Relaxed crystal structures

CsIrP (P4/nmm), relaxed in r2SCAN:
{"group": "P4/nmm", "origin": 2, "cell": {"a": 3.98, "c": 12.213}, "sites": [["Cs", "2c", 0.25, 0.25, 0.2776], ["Ir", "2a", 0.75, 0.25, 0], ["P", "2c", 0.25, 0.25, 0.8966]]}

CsIr2P2 (I4/mmm), relaxed in r2SCAN:
{"group": "I4/mmm", "cell": {"a": 3.946, "c": 14.496}, "sites": [["Cs", "2a", 0, 0, 0], ["Ir", "4d", 0, 0.5, 0.25], ["P", "4e", 0, 0, 0.3374]]}

NiIrP (Pnma), relaxed in r2SCAN:
{"group": "Pnma", "cell": {"a": 6.855, "b": 3.443, "c": 6.501}, "sites": [["Ni", "4c", 0.8911, 0.25, 0.0892], ["Ir", "4c", 0.8997, 0.25, 0.6559], ["P", "4c", 0.2187, 0.25, 0.1331]]}
